Relaxed surfaces of La2OSe2 (P21/c)

Miller indices refer to the conventional cell with roughly a = 9.0 Å, b = 7.5 Å, c = 7.5 Å, beta = 99.6°. A slab's termination, or an adsorbate's site, needn't be the most stable one. Unless it was free, the lattice is the bulk crystal's, which may come from another functional.

A (011) slab (16 La, 8 O and 16 Se atoms), relaxed in r2SCAN:
40
Lattice="9.0107 0 0 -1.2259 10.4927 0 0 0 25.3456" pbc="T T F"
Se 7.607 4.223 7.82
Se 0.86 10.3 8.466
La 0.91 2.513 8.573
Se 3.729 3.706 8.583
La 6.01 1.721 8.655
Se 4.71 9.257 8.717
La 5.544 6.281 8.992
O 7.46 7.344 9.226
O 8.101 1.418 9.657
La 0.173 6.129 10.083
La 7.497 9.505 10.096
O 0.859 3.753 10.488
La 2.338 9.446 10.88
Se 3.257 6.581 10.961
O 0.275 8.208 11.261
Se 5.171 1.572 11.437
La 2.975 3.639 11.613
Se 6.784 5.407 11.747
La 8.101 2.628 11.809
Se 1.568 1.011 12.391
Se 6.217 9.481 12.955
La -0.316 7.865 13.537
Se 1.001 5.086 13.599
La 4.81 6.853 13.733
Se 2.614 8.921 13.909
O 7.509 2.285 14.085
Se 4.528 3.911 14.385
La 5.447 1.047 14.466
O 6.925 6.74 14.858
La 0.288 0.988 15.25
La 7.612 4.364 15.262
O -0.317 9.075 15.688
O 0.325 3.148 16.12
La 2.241 4.212 16.354
Se 3.075 1.235 16.628
La 1.775 8.772 16.691
Se 4.056 6.787 16.763
La 6.875 7.979 16.773
Se 6.924 0.193 16.879
Se 0.178 6.27 17.526

A (10-2) slab (24 La, 12 O and 24 Se atoms), relaxed in r2SCAN:
60
Lattice="7.4866 0 0 0 18.3341 0 0 0 26.871" pbc="T T F"
Se 4.703 0.491 7.977
Se 6.527 9.658 7.977
La 6.96 2.25 8.658
La 4.27 11.417 8.658
O 0.509 0.313 9.029
O 3.235 9.48 9.029
Se 5.582 4.896 9.492
Se 5.648 14.063 9.492
Se 1.982 3.479 9.744
La 4.906 7.92 9.723
Se 1.761 12.646 9.744
La 6.324 17.087 9.723
La 2.589 0.403 10.087
La 1.155 9.57 10.087
O 6.912 7.903 10.996
O 4.318 17.07 10.996
La 0.38 5.689 11.214
La 3.363 14.856 11.214
Se 6.382 1.612 11.53
Se 4.848 10.779 11.53
Se 2.721 7.536 11.836
Se 1.022 16.704 11.836
La 4.056 3.461 11.961
La 7.174 12.628 11.961
O 3.057 1.278 12.288
O 0.687 10.445 12.288
La 6.485 8.877 13.195
La 4.745 18.044 13.195
Se 5.776 5.741 13.311
Se 5.454 14.908 13.311
Se 1.711 4.338 13.56
Se 2.033 13.506 13.56
La 1.001 1.202 13.676
La 2.742 10.369 13.676
O 4.43 8.802 14.583
O 6.8 17.969 14.583
La 3.431 6.619 14.91
La 0.313 15.786 14.91
Se 4.765 2.543 15.035
Se 6.465 11.71 15.035
Se 1.105 8.468 15.341
Se 2.639 17.635 15.341
La 7.106 4.391 15.657
La 4.124 13.558 15.657
O 0.575 2.176 15.875
O 3.168 11.343 15.875
La 6.332 0.51 16.784
La 4.898 9.677 16.784
La 2.58 2.159 17.148
Se 5.504 6.601 17.127
La 1.163 11.326 17.148
Se 5.726 15.768 17.127
Se 1.904 5.184 17.379
Se 1.839 14.351 17.379
O 4.252 0.599 17.842
O 6.978 9.766 17.842
La 0.526 7.829 18.213
La 3.217 16.996 18.213
Se 0.96 0.421 18.894
Se 2.784 9.588 18.894

A (11-1) slab (24 La, 12 O and 24 Se atoms), relaxed in r2SCAN:
60
Lattice="10.564 0 0 -4.2127 9.844 0 0 0 29.7499" pbc="T T F"
Se 5.897 1.691 7.917
La 3.068 1.057 8.49
Se 4.359 5.73 8.475
Se -0.805 4.787 8.813
Se -3.25 8.843 8.804
La 6.734 4.157 9.3
La 9.747 1.639 9.755
O 1.659 2.26 9.765
La 2.04 4.605 9.88
O 4.112 9.716 9.929
O 3.802 0.05 10.317
La -1.057 7.523 10.406
La 4.933 7.774 10.615
La 6.27 0.612 10.679
O 7.783 2.557 10.77
Se 1.873 7.368 11.024
Se 4.473 3.383 11.36
Se 7.345 5.98 11.644
La 2.472 1.286 12.114
Se 10.178 0.489 12.516
Se 0.639 4.049 12.56
La 8.223 3.273 13.015
Se -0.96 8.375 13.317
Se 4.417 7.061 13.64
Se 6.193 1.102 13.774
La 1.481 6.561 14.025
O 2.903 1.984 14.34
La 4.467 3.936 14.361
O 6.828 4.432 14.615
La 7.272 6.814 14.571
O 9.089 2.38 15.135
La 4.432 9.842 15.179
La 0.886 2.875 15.389
O 2.45 4.828 15.41
La 3.872 0.25 15.725
Se -0.84 5.71 15.976
Se -3.277 9.594 16.11
Se 2.101 8.281 16.433
La 7.694 3.539 16.735
Se 4.714 2.763 17.19
Se 5.739 6.323 17.234
La 2.881 5.525 17.636
Se 8.572 0.832 18.106
Se 0.88 3.429 18.39
Se -0.733 9.288 18.726
O 8.134 4.255 18.98
La -0.917 6.2 19.07
La -3.793 8.882 19.135
La 2.198 9.133 19.344
O 1.551 6.762 19.433
O 7.592 6.939 19.821
La 3.313 2.207 19.87
O 3.694 4.552 19.985
La 6.17 5.173 19.995
La 9.183 2.654 20.45
Se 6.158 2.025 20.937
Se 4.39 7.812 20.946
Se 0.994 1.081 21.275
La 2.285 5.754 21.26
Se -0.544 5.12 21.833

A (100) slab (16 La, 8 O and 16 Se atoms), relaxed in r2SCAN:
40
Lattice="7.4532 0 0 0 7.4866 0 0 0 32.0178" pbc="T T F"
Se 1.212 4.805 7.875
Se 4.939 6.425 7.875
La 6.032 3.763 8.484
La 2.305 7.467 8.484
Se 7.388 1.279 9.942
Se 3.662 2.464 9.942
O 6.439 4.494 10.539
O 2.712 6.736 10.539
La 1.511 4.598 10.862
La 5.238 6.632 10.862
La 2.228 1.005 12.249
La 5.955 2.738 12.249
O 4.651 0.69 12.613
O 0.925 3.053 12.613
Se 3.878 4.816 13.069
Se 0.152 6.414 13.069
La 1.299 4.135 14.725
La 5.026 7.095 14.725
Se 2.884 1.68 15.316
Se 6.61 2.063 15.316
Se 6.814 5.423 16.702
Se 3.087 5.806 16.702
La 0.945 0.392 17.293
La 4.672 3.351 17.293
Se 5.819 1.072 18.948
Se 2.093 2.671 18.948
O 5.046 4.434 19.405
O 1.32 6.796 19.405
La 0.016 4.749 19.769
La 3.743 6.481 19.769
La 0.733 0.855 21.156
La 4.46 2.888 21.156
O 3.259 0.751 21.479
O 6.986 2.993 21.479
Se 2.31 5.022 22.076
Se 6.036 6.208 22.076
La 3.666 0.02 23.534
La 7.392 3.723 23.534
Se 1.032 1.062 24.143
Se 4.759 2.682 24.143

A (100) slab (24 La, 12 O and 24 Se atoms), relaxed in r2SCAN with the first 24 atoms held:
60
Lattice="7.4532 0 0 0 7.4866 0 0 0 40.9059" pbc="T T F"
Se 2.892 1.679 15.31
Se 6.619 2.064 15.31
Se 6.805 5.423 16.708
Se 3.079 5.807 16.708
La 0.948 0.392 17.286
La 4.675 3.351 17.286
Se 5.778 1.017 18.887
Se 2.051 2.726 18.887
O 5.034 4.376 19.437
O 1.308 6.854 19.437
La 7.405 4.815 19.777
La 3.679 6.414 19.777
La 0.81 1.072 21.129
La 4.537 2.671 21.129
O 3.181 0.633 21.469
O 6.908 3.11 21.469
Se 2.438 4.761 22.019
Se 6.165 6.469 22.019
La 7.267 4.135 23.62
La 3.541 7.094 23.62
Se 1.41 1.679 24.198
Se 5.137 2.064 24.198
Se 5.323 5.423 25.596
Se 1.597 5.807 25.596
Se 1.212 4.808 7.876
Se 4.939 6.422 7.876
La 6.033 3.763 8.485
La 2.306 7.467 8.485
Se 7.388 1.279 9.941
Se 3.661 2.464 9.941
O 6.44 4.494 10.542
O 2.714 6.736 10.542
La 1.513 4.599 10.864
La 5.239 6.631 10.864
La 2.23 1.005 12.251
La 5.957 2.739 12.251
O 4.655 0.691 12.614
O 0.928 3.052 12.614
Se 3.879 4.816 13.073
Se 0.153 6.414 13.073
La 1.3 4.133 14.728
La 5.026 7.096 14.728
La 6.916 0.39 26.178
La 3.189 3.353 26.178
Se 4.336 1.073 27.833
Se 0.61 2.67 27.833
O 3.561 4.434 28.292
O 7.288 6.796 28.292
La 5.986 4.748 28.655
La 2.259 6.482 28.655
La 6.703 0.855 30.042
La 2.976 2.888 30.042
O 1.775 0.751 30.364
O 5.502 2.993 30.364
Se 0.828 5.023 30.965
Se 4.555 6.207 30.965
La 2.183 0.02 32.42
La 5.909 3.723 32.42
Se 7.004 1.065 33.03
Se 3.277 2.678 33.03

A (10-2) slab (40 La, 20 O and 40 Se atoms), relaxed in r2SCAN with the first 40 atoms held:
100
Lattice="7.4866 0 0 0 18.3341 0 0 0 34.0973" pbc="T T F"
Se 1.679 4.339 13.516
Se 2.064 13.506 13.516
La 1.072 1.217 13.686
La 2.671 10.384 13.686
O 4.376 8.865 14.583
O 6.854 18.032 14.583
La 3.351 6.691 14.761
La 0.392 15.858 14.761
Se 4.761 2.478 15.046
Se 6.469 11.645 15.046
Se 1.017 8.514 15.438
Se 2.726 17.681 15.438
La 7.094 4.301 15.723
La 4.135 13.468 15.723
O 0.633 2.127 15.902
O 3.11 11.294 15.902
La 6.414 0.608 16.798
La 4.815 9.775 16.798
Se 5.423 6.653 16.968
Se 5.807 15.82 16.968
Se 2.064 5.252 17.129
Se 1.679 14.419 17.129
La 2.671 2.129 17.299
La 1.072 11.297 17.299
O 4.376 0.61 18.196
O 6.854 9.778 18.196
La 0.392 7.604 18.374
La 3.351 16.771 18.374
Se 6.469 3.391 18.659
Se 4.761 12.558 18.659
Se 1.017 0.259 19.051
Se 2.726 9.426 19.051
La 4.135 5.213 19.337
La 7.094 14.38 19.337
O 3.11 3.039 19.515
O 0.633 12.206 19.515
La 4.815 1.52 20.411
La 6.414 10.687 20.411
Se 5.807 7.565 20.581
Se 5.423 16.732 20.581
Se 4.73 0.489 7.969
Se 6.5 9.656 7.969
La 6.979 2.256 8.665
La 4.251 11.423 8.665
O 0.534 0.319 9.028
O 3.209 9.486 9.028
Se 5.567 4.897 9.478
Se 5.663 14.064 9.478
Se 1.992 3.489 9.731
La 4.888 7.927 9.724
Se 1.751 12.656 9.731
La 6.342 17.094 9.724
La 2.616 0.417 10.072
La 1.128 9.584 10.072
O 6.878 7.906 10.999
O 4.352 17.073 10.999
La 0.347 5.69 11.205
La 3.396 14.857 11.205
Se 6.413 1.629 11.539
Se 4.817 10.796 11.539
Se 2.684 7.558 11.824
Se 1.06 16.725 11.824
La 4.064 3.463 11.957
La 7.166 12.63 11.957
O 3.091 1.281 12.274
O 0.652 10.448 12.274
La 6.455 8.896 13.209
La 4.775 18.063 13.209
Se 5.772 5.717 13.334
Se 5.458 14.884 13.334
Se 1.715 6.188 20.763
Se 2.028 15.355 20.763
La 1.031 3.008 20.888
La 2.712 12.175 20.888
O 6.835 1.456 21.824
O 4.395 10.623 21.824
La 3.422 8.442 22.14
La 0.321 17.609 22.14
Se 4.803 4.346 22.273
Se 6.427 13.513 22.273
Se 2.67 1.109 22.558
Se 1.073 10.276 22.558
La 7.14 6.214 22.893
La 4.09 15.381 22.893
O 0.609 3.998 23.098
O 3.135 13.165 23.098
La 6.359 2.321 24.026
La 4.871 11.488 24.026
La 2.598 3.978 24.373
Se 5.494 8.415 24.366
La 1.145 13.145 24.373
Se 5.736 17.582 24.366
Se 1.919 7.007 24.619
Se 1.824 16.174 24.619
O 4.277 2.419 25.069
O 6.953 11.586 25.069
La 3.235 0.481 25.432
La 0.508 9.648 25.432
Se 0.987 2.248 26.128
Se 2.756 11.416 26.128

A (11-1) slab (40 La, 20 O and 40 Se atoms), relaxed in r2SCAN with the first 40 atoms held:
100
Lattice="10.564 0 0 -4.2127 9.844 0 0 0 39.288" pbc="T T F"
O 9.068 2.395 15.115
La 8.595 0.033 15.157
La 0.905 2.907 15.4
O 2.464 4.8 15.441
La 3.869 0.27 15.657
Se -3.315 9.613 15.949
Se -0.81 5.706 16.062
Se 2.099 8.294 16.431
La 7.707 3.557 16.766
Se 4.745 2.759 17.161
Se 5.914 6.323 17.358
La 2.952 5.525 17.753
Se 8.56 0.788 18.088
Se 0.905 3.377 18.457
Se -0.803 9.313 18.57
La 6.79 8.812 18.862
O 8.195 4.282 19.078
La -0.81 6.175 19.119
O 1.591 6.687 19.404
La 2.064 9.05 19.362
La 3.337 2.303 19.926
O 3.81 4.666 19.884
La 6.211 5.178 20.169
O -2.794 7.071 20.21
La 9.175 2.541 20.426
Se 6.204 2.04 20.718
Se 4.495 7.976 20.831
Se 1.053 0.721 21.2
La 2.448 5.828 21.535
Se -0.513 5.03 21.93
Se 0.655 8.593 22.127
La -2.306 7.796 22.522
Se 3.302 3.059 22.857
Se 6.21 5.647 23.226
Se 8.715 1.739 23.339
La 5.744 1.239 23.631
O 2.936 6.552 23.847
La 4.495 8.446 23.888
La 1.018 1.476 24.131
O -3.668 8.958 24.173
Se 5.878 1.705 7.896
La 3.052 1.06 8.478
Se 4.346 5.743 8.478
Se -0.808 4.794 8.804
Se -3.256 8.839 8.801
La 6.719 4.164 9.293
La 9.727 1.636 9.719
O 1.645 2.26 9.764
La 2.033 4.612 9.886
O 4.097 9.711 9.892
O 3.791 0.049 10.3
La -1.056 7.519 10.401
La 4.925 7.786 10.622
La 6.257 0.612 10.652
O 7.768 2.56 10.744
Se 1.879 7.368 11.051
Se 4.457 3.382 11.346
Se 7.338 5.977 11.64
La 2.441 1.29 12.088
Se 10.137 0.509 12.471
Se 0.629 4.063 12.574
La 8.22 3.268 13.004
Se -0.955 8.353 13.3
Se 6.17 1.114 13.726
Se 4.438 7.055 13.684
La 1.504 6.55 14.073
O 2.887 2.003 14.311
La 4.462 3.931 14.355
O 6.842 4.441 14.643
La 7.296 6.794 14.571
O -1.442 6.912 24.645
La -1.896 4.559 24.717
La 0.938 7.422 24.933
O 2.513 9.35 24.977
La 3.896 4.803 25.215
Se 3.443 0.395 25.562
Se 0.962 4.297 25.604
Se 6.355 3 25.988
La -2.82 8.085 26.284
Se 4.771 7.29 26.714
Se 10.04 1 26.817
La 7.172 0.219 27.2
Se -1.938 5.376 27.648
Se 0.943 7.97 27.942
Se 3.521 3.984 28.237
O -2.368 8.793 28.544
La 3.356 0.896 28.636
La 0.475 3.567 28.666
La 6.456 3.834 28.887
O 5.822 1.46 28.988
O 1.303 1.642 29.396
La 3.367 6.741 29.402
O 3.755 9.093 29.524
La 6.238 9.717 29.569
La -1.319 7.188 29.995
Se 8.657 2.514 30.487
Se 6.208 6.559 30.484
La 6.561 0.449 30.81
Se 1.054 5.61 30.81
Se -0.478 9.648 31.392
